Relaxed surfaces of Ca6RuO8 (Fm-3m)

Miller indices refer to the conventional cell with roughly a = 9.5 Å. A slab's termination, or an adsorbate's site, needn't be the most stable one. Unless it was free, the lattice is the bulk crystal's, which may come from another functional.

A (111) slab with H2O added as an adsorbate (24 Ca, 2 H, 33 O and 4 Ru atoms), relaxed in r2SCAN with the first 19 atoms held:
63
Lattice="6.6855 0 0 0 11.5215 0 0 0 25.9098" pbc="T T F"
Ca 1.902 0.949 6.511
Ca 1.664 6.597 6.477
Ca 6.594 9.55 6.455
O 0.21 11.412 7.553
O 3.167 5.802 7.709
O 1.469 8.501 7.663
O 0.085 5.929 7.799
O 3.304 0.176 7.95
O 1.851 2.585 7.908
O 5.306 8.571 7.891
O 4.701 2.623 7.991
Ca 4.967 4.819 8.657
Ca 3.412 7.654 8.917
Ca 6.614 1.83 8.974
Ru 3.339 1.867 9.035
Ca 1.682 4.684 8.973
Ru 0.005 7.629 8.974
Ca 5.015 10.582 9.028
Ca 1.668 10.462 9.082
O 1.41 6.843 10.113
O 5.215 6.791 10.128
O 1.87 1.012 10.218
O 4.75 1.03 10.23
O 3.293 3.492 10.179
O 6.678 9.345 10.222
O 6.639 3.76 10.309
O 3.369 9.555 10.372
Ca 6.638 5.679 11.634
Ca 1.589 2.798 11.744
Ca 4.955 2.877 11.708
Ca 1.675 8.561 11.712
Ca 5.039 8.58 11.668
Ca 3.286 11.488 11.784
O 0.016 7.617 13.045
O 3.273 1.859 13.134
O 6.612 2.062 13.206
O 5.198 4.64 13.211
O 1.454 4.657 13.162
O 3.341 7.848 13.208
O 1.871 10.36 13.257
O 4.718 10.355 13.332
Ru 6.66 3.795 14.389
Ca 1.647 6.555 14.445
Ca 5.025 6.673 14.362
Ca 0.058 9.521 14.449
Ru 3.335 9.478 14.387
Ca 5.02 1.012 14.492
Ca 3.242 3.828 14.472
Ca 1.509 0.94 14.554
O 1.327 3.023 15.437
O 5.088 2.993 15.537
O 6.648 5.561 15.531
O 1.963 8.65 15.542
O 4.835 8.666 15.663
O 6.552 11.352 15.716
O 3.285 11.22 15.789
O 3.573 5.763 15.947
H 2.507 10.942 16.296
Ca 5.295 4.614 16.847
Ca 3.31 7.706 16.992
Ca 5.113 10.43 17.022
O 4.133 9.087 18.615
H 3.918 9.212 19.539

A (111) slab with H2O added as an adsorbate (24 Ca, 2 H, 33 O and 4 Ru atoms, net moment 1 μB), relaxed in r2SCAN with the first 19 atoms held:
63
Lattice="6.6855 0 0 0 11.5215 0 0 0 25.9098" pbc="T T F"
Ca 1.902 0.949 6.511
Ca 1.664 6.597 6.477
Ca 6.594 9.55 6.455
O 0.21 11.412 7.553
O 3.167 5.802 7.709
O 1.469 8.501 7.663
O 0.085 5.929 7.799
O 3.304 0.176 7.95
O 1.851 2.585 7.908
O 5.306 8.571 7.891
O 4.701 2.623 7.991
Ca 4.967 4.819 8.657
Ca 3.412 7.654 8.917
Ca 6.614 1.83 8.974
Ru 3.339 1.867 9.035
Ca 1.682 4.684 8.973
Ru 0.005 7.629 8.974
Ca 5.015 10.582 9.028
Ca 1.668 10.462 9.082
O 1.411 6.843 10.12
O 5.216 6.784 10.125
O 1.873 1.012 10.214
O 4.743 1.035 10.224
O 3.293 3.488 10.167
O 6.677 9.344 10.219
O 6.642 3.755 10.308
O 3.363 9.563 10.368
Ca 6.636 5.694 11.612
Ca 1.603 2.77 11.744
Ca 4.953 2.88 11.695
Ca 1.68 8.575 11.732
Ca 5.024 8.586 11.692
Ca 3.281 11.477 11.807
O 0.014 7.613 13.048
O 3.29 1.89 13.102
O 6.641 2.121 13.227
O 1.427 4.621 13.176
O 5.206 4.645 13.188
O 3.333 7.842 13.213
O 4.744 10.328 13.301
O 1.871 10.375 13.294
Ru 6.641 3.803 14.347
Ca 5.018 0.973 14.439
Ca 1.664 6.579 14.393
Ca 5.006 6.7 14.363
Ru 3.335 9.544 14.448
Ca 3.253 3.827 14.482
Ca 0.055 9.518 14.503
Ca 1.601 0.84 14.732
O 1.35 3.021 15.496
O 5.148 3.04 15.466
O 6.636 5.498 15.451
O 1.949 8.605 15.528
O 3.403 11.231 15.603
O 6.502 11.371 15.719
O 4.792 8.683 15.754
O 3.551 5.768 15.891
H 0.973 3.291 16.763
Ca 5.355 4.597 16.933
Ca 4.983 10.594 16.943
Ca 3.229 7.62 16.953
O 0.575 3.521 17.782
H 0.624 2.677 18.234

A (111) slab with H2O added as an adsorbate (24 Ca, 2 H, 33 O and 4 Ru atoms, net moment 1.8 μB), relaxed in r2SCAN with the first 19 atoms held:
63
Lattice="6.6855 0 0 0 11.5215 0 0 0 25.9098" pbc="T T F"
Ca 1.902 0.949 6.511
Ca 1.664 6.597 6.477
Ca 6.594 9.55 6.455
O 0.21 11.412 7.553
O 3.167 5.802 7.709
O 1.469 8.501 7.663
O 0.085 5.929 7.799
O 3.304 0.176 7.95
O 1.851 2.585 7.908
O 5.306 8.571 7.891
O 4.701 2.623 7.991
Ca 4.967 4.819 8.657
Ca 3.412 7.654 8.917
Ca 6.614 1.83 8.974
Ru 3.339 1.867 9.035
Ca 1.682 4.684 8.973
Ru 0.005 7.629 8.974
Ca 5.015 10.582 9.028
Ca 1.668 10.462 9.082
O 1.41 6.842 10.126
O 5.216 6.787 10.13
O 1.869 1.013 10.205
O 4.741 1.036 10.219
O 3.293 3.49 10.157
O 6.685 9.342 10.227
O 6.636 3.767 10.299
O 3.359 9.549 10.369
Ca 6.631 5.684 11.635
Ca 1.591 2.788 11.742
Ca 4.953 2.901 11.694
Ca 1.676 8.554 11.733
Ca 5.039 8.6 11.696
Ca 3.277 11.47 11.778
O 3.278 1.884 13.078
O 0.013 7.603 13.062
O 6.638 2.092 13.165
O 1.438 4.642 13.18
O 5.186 4.638 13.23
O 4.761 10.338 13.246
O 3.346 7.897 13.301
O 1.895 10.349 13.286
Ca 5.039 0.938 14.296
Ru 6.663 3.776 14.388
Ca 5.025 6.667 14.38
Ca 3.228 3.801 14.473
Ca 1.63 6.549 14.459
Ca 0.041 9.512 14.513
Ru 3.327 9.549 14.457
Ca 1.594 0.874 14.642
O 5.063 2.925 15.537
O 1.306 2.995 15.459
O 3.391 11.192 15.531
O 6.626 5.537 15.552
O 1.922 8.6 15.558
O 6.533 11.403 15.638
O 4.775 8.778 15.749
O 3.566 5.768 15.936
H 5.327 2.161 16.719
Ca 5.282 4.594 16.896
Ca 3.254 7.675 16.957
Ca 5.016 10.841 16.962
H 6.491 1.55 17.515
O 5.552 1.729 17.671

A (111) slab with H2O added as an adsorbate (24 Ca, 2 H, 33 O and 4 Ru atoms, net moment 1.9 μB), relaxed in r2SCAN with the first 19 atoms held:
63
Lattice="6.6855 0 0 0 11.5215 0 0 0 25.9098" pbc="T T F"
Ca 1.902 0.949 6.511
Ca 1.664 6.597 6.477
Ca 6.594 9.55 6.455
O 0.21 11.412 7.553
O 3.167 5.802 7.709
O 1.469 8.501 7.663
O 0.085 5.929 7.799
O 3.304 0.176 7.95
O 1.851 2.585 7.908
O 5.306 8.571 7.891
O 4.701 2.623 7.991
Ca 4.967 4.819 8.657
Ca 3.412 7.654 8.917
Ca 6.614 1.83 8.974
Ru 3.339 1.867 9.035
Ca 1.682 4.684 8.973
Ru 0.005 7.629 8.974
Ca 5.015 10.582 9.028
Ca 1.668 10.462 9.082
O 1.411 6.841 10.12
O 5.214 6.785 10.133
O 1.873 1.012 10.218
O 4.745 1.032 10.226
O 3.291 3.486 10.173
O 6.68 9.349 10.225
O 6.639 3.756 10.31
O 3.369 9.556 10.373
Ca 6.64 5.677 11.632
Ca 1.585 2.794 11.745
Ca 4.957 2.877 11.71
Ca 1.676 8.559 11.71
Ca 5.041 8.577 11.667
Ca 3.286 11.484 11.787
O 0.019 7.613 13.046
O 3.274 1.859 13.131
O 6.611 2.058 13.207
O 5.197 4.637 13.21
O 1.455 4.652 13.163
O 3.342 7.846 13.209
O 1.872 10.359 13.26
O 4.719 10.353 13.331
Ru 6.662 3.792 14.39
Ca 1.65 6.554 14.442
Ca 5.027 6.67 14.359
Ca 0.062 9.517 14.448
Ru 3.336 9.475 14.387
Ca 5.017 1.007 14.495
Ca 3.243 3.825 14.475
Ca 1.512 0.938 14.555
O 1.33 3.018 15.439
O 5.091 2.991 15.538
O 6.651 5.557 15.529
O 1.968 8.645 15.544
O 4.836 8.662 15.656
O 6.553 11.349 15.713
O 3.29 11.213 15.795
O 3.577 5.761 15.948
H 2.506 10.944 16.298
Ca 5.298 4.613 16.848
Ca 3.32 7.702 16.991
Ca 5.122 10.415 17.02
O 4.208 9.036 18.622
H 4.068 9.125 19.563

A (111) slab (24 Ca, 32 O and 4 Ru atoms, net moment 0.5 μB), relaxed in r2SCAN with the first 19 atoms held:
60
Lattice="6.6855 0 0 0 11.5215 0 0 0 25.9098" pbc="T T F"
Ca 1.902 0.949 6.511
Ca 1.664 6.597 6.477
Ca 6.594 9.55 6.455
O 0.21 11.412 7.553
O 3.167 5.802 7.709
O 1.469 8.501 7.663
O 0.085 5.929 7.799
O 3.304 0.176 7.95
O 1.851 2.585 7.908
O 5.306 8.571 7.891
O 4.701 2.623 7.991
Ca 4.967 4.819 8.657
Ca 3.412 7.654 8.917
Ca 6.614 1.83 8.974
Ru 3.339 1.867 9.035
Ca 1.682 4.684 8.973
Ru 0.005 7.629 8.974
Ca 5.015 10.582 9.028
Ca 1.668 10.462 9.082
O 1.412 6.845 10.117
O 5.215 6.792 10.125
O 1.87 1.007 10.214
O 4.749 1.031 10.226
O 3.293 3.491 10.172
O 6.681 9.344 10.223
O 6.639 3.759 10.302
O 3.36 9.554 10.371
Ca 6.632 5.678 11.622
Ca 4.955 2.885 11.699
Ca 1.675 8.562 11.716
Ca 5.032 8.598 11.685
Ca 1.593 2.772 11.751
Ca 3.29 11.487 11.794
O 0.011 7.617 13.044
O 3.285 1.876 13.108
O 6.633 2.095 13.216
O 1.438 4.641 13.158
O 5.198 4.646 13.198
O 3.333 7.889 13.252
O 4.748 10.341 13.283
O 1.891 10.363 13.298
Ca 5.013 6.676 14.342
Ca 5.025 0.991 14.429
Ru 6.667 3.786 14.384
Ca 1.638 6.556 14.411
Ru 3.321 9.549 14.441
Ca 3.251 3.817 14.451
Ca 0.046 9.521 14.482
Ca 1.582 0.877 14.729
O 1.339 3.032 15.438
O 5.117 3.017 15.522
O 6.629 5.539 15.505
O 1.922 8.601 15.524
O 3.394 11.178 15.581
O 4.761 8.712 15.707
O 6.501 11.363 15.71
O 3.55 5.775 15.896
Ca 5.271 4.646 16.868
Ca 5.005 10.596 16.943
Ca 3.215 7.641 16.952

A (111) slab with NH3 added as an adsorbate (24 Ca, 3 H, 1 N, 32 O and 4 Ru atoms, net moment 2 μB), relaxed in r2SCAN with the first 19 atoms held:
64
Lattice="6.6855 0 0 0 11.5215 0 0 0 25.9098" pbc="T T F"
Ca 1.902 0.949 6.511
Ca 1.664 6.597 6.477
Ca 6.594 9.55 6.455
O 0.21 11.412 7.553
O 3.167 5.802 7.709
O 1.469 8.501 7.663
O 0.085 5.929 7.799
O 3.304 0.176 7.95
O 1.851 2.585 7.908
O 5.306 8.571 7.891
O 4.701 2.623 7.991
Ca 4.967 4.819 8.657
Ca 3.412 7.654 8.917
Ca 6.614 1.83 8.974
Ru 3.339 1.867 9.035
Ca 1.682 4.684 8.973
Ru 0.005 7.629 8.974
Ca 5.015 10.582 9.028
Ca 1.668 10.462 9.082
O 1.408 6.843 10.117
O 5.215 6.787 10.122
O 1.868 1.009 10.22
O 4.754 1.034 10.233
O 3.289 3.501 10.183
O 6.677 9.342 10.217
O 6.65 3.756 10.315
O 3.365 9.561 10.368
Ca 6.624 5.696 11.609
Ca 1.613 2.757 11.728
Ca 4.948 2.886 11.683
Ca 1.685 8.584 11.737
Ca 5.026 8.592 11.69
Ca 3.287 11.474 11.81
O 0.023 7.606 13.049
O 3.307 1.894 13.105
O 6.629 2.158 13.246
O 1.401 4.609 13.192
O 5.216 4.636 13.198
O 3.335 7.821 13.197
O 4.75 10.325 13.303
O 1.871 10.385 13.295
Ca 5.008 6.714 14.336
Ca 3.276 3.815 14.449
Ru 6.684 3.779 14.379
Ca 1.678 6.593 14.389
Ca 5.019 0.95 14.456
Ca 0.063 9.519 14.51
Ru 3.346 9.537 14.455
Ca 1.627 0.82 14.753
O 1.359 3.022 15.426
O 5.201 3.063 15.511
O 6.648 5.461 15.461
O 1.963 8.595 15.53
O 3.418 11.239 15.624
O 6.521 11.374 15.708
O 4.809 8.659 15.758
O 3.55 5.752 15.851
Ca 5.247 4.713 16.908
Ca 3.247 7.606 16.971
Ca 5.013 10.578 16.97
H 0.146 0.364 18.766
N 6.066 11.362 19.186
H 6.488 10.598 19.705
H 5.635 0.447 19.874

A (111) slab with NH3 added as an adsorbate (24 Ca, 3 H, 1 N, 32 O and 4 Ru atoms), relaxed in r2SCAN with the first 19 atoms held:
64
Lattice="6.6855 0 0 0 11.5215 0 0 0 25.9098" pbc="T T F"
Ca 1.902 0.949 6.511
Ca 1.664 6.597 6.477
Ca 6.594 9.55 6.455
O 0.21 11.412 7.553
O 3.167 5.802 7.709
O 1.469 8.501 7.663
O 0.085 5.929 7.799
O 3.304 0.176 7.95
O 1.851 2.585 7.908
O 5.306 8.571 7.891
O 4.701 2.623 7.991
Ca 4.967 4.819 8.657
Ca 3.412 7.654 8.917
Ca 6.614 1.83 8.974
Ru 3.339 1.867 9.035
Ca 1.682 4.684 8.973
Ru 0.005 7.629 8.974
Ca 5.015 10.582 9.028
Ca 1.668 10.462 9.082
O 1.409 6.842 10.123
O 5.215 6.781 10.126
O 1.87 1.011 10.219
O 4.75 1.035 10.229
O 3.29 3.497 10.177
O 6.679 9.343 10.22
O 6.649 3.754 10.316
O 3.364 9.562 10.367
Ca 6.63 5.697 11.611
Ca 1.612 2.761 11.733
Ca 4.951 2.885 11.684
Ca 1.685 8.58 11.733
Ca 5.025 8.587 11.686
Ca 3.285 11.474 11.805
O 3.306 1.894 13.104
O 0.018 7.608 13.052
O 6.635 2.153 13.241
O 1.407 4.612 13.193
O 5.219 4.636 13.201
O 3.337 7.824 13.201
O 4.751 10.327 13.295
O 1.871 10.388 13.29
Ca 5.022 0.957 14.445
Ru 6.673 3.787 14.374
Ca 1.672 6.592 14.396
Ca 5.007 6.708 14.355
Ru 3.347 9.54 14.445
Ca 3.276 3.82 14.455
Ca 0.064 9.521 14.494
Ca 1.626 0.821 14.753
O 1.367 3.018 15.443
O 5.194 3.056 15.496
O 6.643 5.461 15.462
O 1.959 8.608 15.521
O 3.427 11.239 15.621
O 4.813 8.673 15.746
O 6.513 11.372 15.712
O 3.528 5.768 15.878
Ca 5.273 4.668 16.947
Ca 5.008 10.569 16.948
Ca 3.242 7.642 16.97
H 0.976 3.423 17.154
N 0.609 3.719 18.086
H 1.269 4.399 18.449
H 0.668 2.912 18.697

A (111) slab with NH3 added as an adsorbate (24 Ca, 3 H, 1 N, 32 O and 4 Ru atoms), relaxed in r2SCAN with the first 19 atoms held:
64
Lattice="6.6855 0 0 0 11.5215 0 0 0 25.9098" pbc="T T F"
Ca 1.902 0.949 6.511
Ca 1.664 6.597 6.477
Ca 6.594 9.55 6.455
O 0.21 11.412 7.553
O 3.167 5.802 7.709
O 1.469 8.501 7.663
O 0.085 5.929 7.799
O 3.304 0.176 7.95
O 1.851 2.585 7.908
O 5.306 8.571 7.891
O 4.701 2.623 7.991
Ca 4.967 4.819 8.657
Ca 3.412 7.654 8.917
Ca 6.614 1.83 8.974
Ru 3.339 1.867 9.035
Ca 1.682 4.684 8.973
Ru 0.005 7.629 8.974
Ca 5.015 10.582 9.028
Ca 1.668 10.462 9.082
O 1.41 6.844 10.113
O 5.217 6.787 10.123
O 1.872 1.01 10.224
O 4.756 1.033 10.236
O 3.291 3.497 10.181
O 6.678 9.346 10.217
O 6.644 3.751 10.313
O 3.365 9.562 10.366
Ca 6.641 5.681 11.621
Ca 1.606 2.782 11.742
Ca 4.945 2.887 11.683
Ca 1.681 8.575 11.723
Ca 5.029 8.592 11.681
Ca 3.301 11.473 11.798
O 0.012 7.617 13.041
O 3.284 1.871 13.122
O 1.434 4.631 13.168
O 5.156 4.65 13.173
O 3.332 7.85 13.195
O 6.631 2.174 13.28
O 4.751 10.326 13.319
O 1.875 10.369 13.288
Ca 4.99 6.701 14.299
Ru 6.599 3.826 14.36
Ca 1.668 6.578 14.38
Ca 5.022 1.001 14.481
Ca 3.262 3.811 14.453
Ca 0.067 9.5 14.495
Ru 3.345 9.53 14.458
Ca 1.65 0.763 14.671
O 6.618 5.461 15.465
O 1.967 8.613 15.546
O 1.388 2.942 15.593
O 5.138 3.045 15.598
O 3.422 11.247 15.64
O 3.473 5.753 15.739
O 6.534 11.377 15.72
O 4.832 8.659 15.767
H 0.887 2.703 16.38
Ca 5.129 4.796 16.937
Ca 5.007 10.569 16.901
Ca 3.301 7.531 16.968
N 4.605 6.468 18.717
H 5.463 6.921 19.033
H 4.176 6.168 19.59

A (111) slab (24 Ca, 32 O and 4 Ru atoms), relaxed in r2SCAN with the first 19 atoms held:
60
Lattice="6.6855 0 0 0 11.5215 0 0 0 25.9098" pbc="T T F"
Ca 1.902 0.949 6.511
Ca 1.664 6.597 6.477
Ca 6.594 9.55 6.455
O 0.21 11.412 7.553
O 3.167 5.802 7.709
O 1.469 8.501 7.663
O 0.085 5.929 7.799
O 3.304 0.176 7.95
O 1.851 2.585 7.908
O 5.306 8.571 7.891
O 4.701 2.623 7.991
Ca 4.967 4.819 8.657
Ca 3.412 7.654 8.917
Ca 6.614 1.83 8.974
Ru 3.339 1.867 9.035
Ca 1.682 4.684 8.973
Ru 0.005 7.629 8.974
Ca 5.015 10.582 9.028
Ca 1.668 10.462 9.082
O 1.408 6.842 10.121
O 5.215 6.782 10.124
O 1.871 1.01 10.218
O 4.746 1.036 10.226
O 3.289 3.493 10.173
O 6.679 9.344 10.219
O 6.647 3.753 10.313
O 3.365 9.562 10.368
Ca 6.625 5.691 11.612
Ca 1.607 2.757 11.737
Ca 4.95 2.889 11.69
Ca 1.685 8.578 11.732
Ca 5.027 8.589 11.686
Ca 3.284 11.474 11.812
O 0.021 7.604 13.049
O 3.307 1.89 13.105
O 6.63 2.148 13.238
O 1.411 4.611 13.186
O 5.21 4.638 13.196
O 3.337 7.826 13.199
O 4.752 10.326 13.298
O 1.875 10.383 13.295
Ca 5.009 6.706 14.336
Ca 3.275 3.815 14.45
Ru 6.684 3.777 14.378
Ca 1.672 6.588 14.387
Ru 3.347 9.536 14.45
Ca 5.024 0.955 14.451
Ca 0.066 9.516 14.495
Ca 1.628 0.821 14.773
O 1.359 3.019 15.422
O 5.193 3.053 15.513
O 6.648 5.466 15.468
O 1.96 8.596 15.527
O 3.428 11.233 15.631
O 4.807 8.668 15.749
O 6.514 11.362 15.712
O 3.555 5.754 15.864
Ca 5.254 4.694 16.902
Ca 3.242 7.619 16.968
Ca 5.013 10.563 16.95

A (111) slab (24 Ca, 32 O and 4 Ru atoms), relaxed in RPBE:
60
Lattice="6.8152 0 0 0 11.7261 0 0 0 26.1118" pbc="T T F"
Ca 3.485 3.819 7.738
Ca 1.716 0.804 7.758
Ca 1.424 6.847 7.819
O 3.165 5.719 8.783
O 1.913 2.74 8.94
O 0.178 0.023 8.987
O 3.336 0.173 9.09
O 4.807 2.839 9.162
O 0.032 5.98 9.205
O 1.553 8.499 9.182
O 5.437 8.508 9.274
Ca 5.172 10.726 9.934
Ca 6.728 1.901 10.206
Ru 3.4 1.876 10.272
Ca 5.133 4.903 10.316
Ca 3.482 7.718 10.268
Ru 6.812 7.74 10.342
Ca 1.677 10.579 10.281
Ca 1.693 4.788 10.38
O 4.88 1.042 11.431
O 1.975 1.086 11.438
O 3.398 3.598 11.515
O 1.49 6.86 11.542
O 0.047 9.423 11.512
O 5.348 6.875 11.561
O 3.44 9.672 11.631
O 6.79 3.834 11.689
Ca 5.085 2.874 13.036
Ca 5.172 8.779 13.021
Ca 3.455 11.617 12.961
Ca 1.677 2.832 13.076
Ca 0.047 5.815 13.15
Ca 1.764 8.653 13.09
O 3.383 1.872 14.422
O 0.033 7.76 14.48
O 1.94 10.557 14.55
O 6.806 2.108 14.597
O 3.455 8.009 14.599
O 4.898 10.571 14.569
O 5.382 4.62 14.673
O 1.473 4.664 14.68
Ca 5.101 0.918 15.731
Ca 1.726 0.803 15.795
Ru 6.807 3.83 15.839
Ca 5.084 6.853 15.83
Ca 0.075 9.714 15.844
Ru 3.404 9.692 15.77
Ca 3.32 3.804 15.906
Ca 1.764 6.705 16.177
O 2.029 8.924 16.837
O 1.399 2.867 16.949
O 4.961 8.933 16.929
O 3.44 11.452 16.906
O 6.743 5.533 17.021
O 3.585 5.683 17.124
O 5.321 2.966 17.171
O 6.572 11.713 17.328
Ca 4.831 10.585 18.292
Ca 0.077 1.887 18.373
Ca 5.124 4.902 18.353

A (111) slab with N added as an adsorbate (24 Ca, 1 N, 32 O and 4 Ru atoms, net moment 0.7 μB), relaxed in RPBE with the first 41 atoms held:
61
Lattice="6.8152 0 0 0 11.7261 0 0 0 26.1118" pbc="T T F"
Ca 1.716 0.804 6.508
Ca 3.485 3.819 6.488
Ca 1.424 6.847 6.569
O 3.165 5.719 7.533
O 0.178 0.023 7.737
O 1.913 2.74 7.69
O 3.336 0.173 7.84
O 4.807 2.839 7.912
O 1.553 8.499 7.932
O 0.032 5.98 7.955
O 5.437 8.508 8.024
Ca 5.172 10.726 8.684
Ru 3.4 1.876 9.022
Ca 6.728 1.901 8.956
Ca 3.482 7.718 9.018
Ca 1.677 10.579 9.031
Ca 1.693 4.788 9.13
Ca 5.133 4.903 9.066
Ru 6.812 7.74 9.092
O 4.88 1.042 10.181
O 1.975 1.086 10.188
O 3.398 3.598 10.265
O 1.49 6.86 10.292
O 5.348 6.875 10.311
O 0.047 9.423 10.262
O 6.79 3.834 10.439
O 3.44 9.672 10.381
Ca 3.455 11.617 11.711
Ca 1.677 2.832 11.826
Ca 5.085 2.874 11.786
Ca 1.764 8.653 11.84
Ca 5.172 8.779 11.771
Ca 0.047 5.815 11.9
O 3.383 1.872 13.172
O 0.033 7.76 13.23
O 6.806 2.108 13.347
O 3.455 8.009 13.349
O 1.94 10.557 13.3
O 4.898 10.571 13.319
O 5.382 4.62 13.423
O 1.473 4.664 13.43
Ca 1.724 0.812 14.512
Ca 5.116 0.905 14.468
Ru 3.402 9.691 14.521
Ru 0.02 3.832 14.61
Ca 5.086 6.84 14.587
Ca 0.075 9.715 14.597
Ca 3.326 3.819 14.67
Ca 1.771 6.71 14.918
O 1.451 2.87 15.647
O 2.029 8.922 15.589
O 3.432 11.439 15.619
O 4.944 8.968 15.697
O 6.759 5.51 15.76
O 5.275 2.885 15.917
O 3.575 5.706 15.857
O 6.634 11.682 16.016
Ca 4.862 10.707 17.017
Ca 0.298 1.825 17.167
Ca 5.108 4.943 17.174
N 5.074 2.687 17.466

A (111) slab with N added as an adsorbate (24 Ca, 1 N, 32 O and 4 Ru atoms, net moment 1.4 μB), relaxed in RPBE with the first 41 atoms held:
61
Lattice="6.8152 0 0 0 11.7261 0 0 0 26.1118" pbc="T T F"
Ca 1.716 0.804 6.508
Ca 3.485 3.819 6.488
Ca 1.424 6.847 6.569
O 3.165 5.719 7.533
O 0.178 0.023 7.737
O 1.913 2.74 7.69
O 3.336 0.173 7.84
O 4.807 2.839 7.912
O 1.553 8.499 7.932
O 0.032 5.98 7.955
O 5.437 8.508 8.024
Ca 5.172 10.726 8.684
Ru 3.4 1.876 9.022
Ca 6.728 1.901 8.956
Ca 3.482 7.718 9.018
Ca 1.677 10.579 9.031
Ca 1.693 4.788 9.13
Ca 5.133 4.903 9.066
Ru 6.812 7.74 9.092
O 4.88 1.042 10.181
O 1.975 1.086 10.188
O 3.398 3.598 10.265
O 1.49 6.86 10.292
O 5.348 6.875 10.311
O 0.047 9.423 10.262
O 6.79 3.834 10.439
O 3.44 9.672 10.381
Ca 3.455 11.617 11.711
Ca 1.677 2.832 11.826
Ca 5.085 2.874 11.786
Ca 1.764 8.653 11.84
Ca 5.172 8.779 11.771
Ca 0.047 5.815 11.9
O 3.383 1.872 13.172
O 0.033 7.76 13.23
O 6.806 2.108 13.347
O 3.455 8.009 13.349
O 1.94 10.557 13.3
O 4.898 10.571 13.319
O 5.382 4.62 13.423
O 1.473 4.664 13.43
Ca 1.739 0.842 14.519
Ca 5.065 0.929 14.531
Ru 3.421 9.705 14.473
Ru 6.812 3.836 14.595
Ca 5.082 6.837 14.552
Ca 3.321 3.822 14.656
Ca 0.076 9.656 14.665
Ca 1.769 6.727 14.939
O 4.962 8.893 15.637
O 3.427 11.476 15.629
O 1.413 2.886 15.693
O 2.08 8.951 15.667
O 6.747 5.549 15.768
O 5.324 2.973 15.944
O 3.578 5.7 15.876
O 6.749 0.025 16.061
Ca 5.123 4.944 17.102
Ca 0.094 1.997 17.225
Ca 4.159 10.156 17.164
N 6.206 11.508 17.349

A (111) slab with N added as an adsorbate (24 Ca, 1 N, 32 O and 4 Ru atoms, net moment 1.3 μB), relaxed in RPBE with the first 41 atoms held:
61
Lattice="6.8152 0 0 0 11.7261 0 0 0 26.1118" pbc="T T F"
Ca 1.716 0.804 6.508
Ca 3.485 3.819 6.488
Ca 1.424 6.847 6.569
O 3.165 5.719 7.533
O 0.178 0.023 7.737
O 1.913 2.74 7.69
O 3.336 0.173 7.84
O 4.807 2.839 7.912
O 1.553 8.499 7.932
O 0.032 5.98 7.955
O 5.437 8.508 8.024
Ca 5.172 10.726 8.684
Ru 3.4 1.876 9.022
Ca 6.728 1.901 8.956
Ca 3.482 7.718 9.018
Ca 1.677 10.579 9.031
Ca 1.693 4.788 9.13
Ca 5.133 4.903 9.066
Ru 6.812 7.74 9.092
O 4.88 1.042 10.181
O 1.975 1.086 10.188
O 3.398 3.598 10.265
O 1.49 6.86 10.292
O 5.348 6.875 10.311
O 0.047 9.423 10.262
O 6.79 3.834 10.439
O 3.44 9.672 10.381
Ca 3.455 11.617 11.711
Ca 1.677 2.832 11.826
Ca 5.085 2.874 11.786
Ca 1.764 8.653 11.84
Ca 5.172 8.779 11.771
Ca 0.047 5.815 11.9
O 3.383 1.872 13.172
O 0.033 7.76 13.23
O 6.806 2.108 13.347
O 3.455 8.009 13.349
O 1.94 10.557 13.3
O 4.898 10.571 13.319
O 5.382 4.62 13.423
O 1.473 4.664 13.43
Ca 1.734 0.797 14.546
Ca 5.097 0.912 14.49
Ca 6.805 9.777 14.528
Ru 6.8 3.826 14.592
Ca 5.073 6.866 14.575
Ru 3.394 9.691 14.568
Ca 3.329 3.782 14.658
Ca 1.742 6.631 14.852
O 1.39 2.872 15.701
O 5.037 8.915 15.673
O 3.459 11.508 15.662
O 6.739 5.542 15.765
O 3.56 5.688 15.848
O 5.317 2.976 15.932
N 2.29 9.055 15.911
O 6.583 11.699 16.063
Ca 0.071 1.863 17.107
Ca 5.112 4.934 17.091
Ca 4.745 10.51 17.066
O 2.426 9.176 17.163

A (111) slab (24 Ca, 32 O and 4 Ru atoms, net moment 0.6 μB), relaxed in RPBE with the first 41 atoms held:
60
Lattice="6.8152 0 0 0 11.7261 0 0 0 26.1118" pbc="T T F"
Ca 1.716 0.804 6.508
Ca 3.485 3.819 6.488
Ca 1.424 6.847 6.569
O 3.165 5.719 7.533
O 0.178 0.023 7.737
O 1.913 2.74 7.69
O 3.336 0.173 7.84
O 4.807 2.839 7.912
O 1.553 8.499 7.932
O 0.032 5.98 7.955
O 5.437 8.508 8.024
Ca 5.172 10.726 8.684
Ru 3.4 1.876 9.022
Ca 6.728 1.901 8.956
Ca 3.482 7.718 9.018
Ca 1.677 10.579 9.031
Ca 1.693 4.788 9.13
Ca 5.133 4.903 9.066
Ru 6.812 7.74 9.092
O 4.88 1.042 10.181
O 1.975 1.086 10.188
O 3.398 3.598 10.265
O 1.49 6.86 10.292
O 5.348 6.875 10.311
O 0.047 9.423 10.262
O 6.79 3.834 10.439
O 3.44 9.672 10.381
Ca 3.455 11.617 11.711
Ca 1.677 2.832 11.826
Ca 5.085 2.874 11.786
Ca 1.764 8.653 11.84
Ca 5.172 8.779 11.771
Ca 0.047 5.815 11.9
O 3.383 1.872 13.172
O 0.033 7.76 13.23
O 6.806 2.108 13.347
O 3.455 8.009 13.349
O 1.94 10.557 13.3
O 4.898 10.571 13.319
O 5.382 4.62 13.423
O 1.473 4.664 13.43
Ru 3.426 9.712 14.438
Ca 1.706 0.814 14.514
Ca 5.099 0.856 14.579
Ru 0.004 3.82 14.582
Ca 5.095 6.843 14.572
Ca 3.333 3.798 14.652
Ca 0.033 9.748 14.797
Ca 1.758 6.715 14.916
O 3.404 11.387 15.649
O 1.402 2.91 15.701
O 1.987 8.88 15.718
O 4.879 8.896 15.696
O 6.746 5.528 15.757
O 0.007 0.085 15.891
O 5.334 2.955 15.919
O 3.592 5.688 15.893
Ca 0.092 1.816 17.095
Ca 5.145 4.884 17.094
Ca 3.442 9.759 17.092
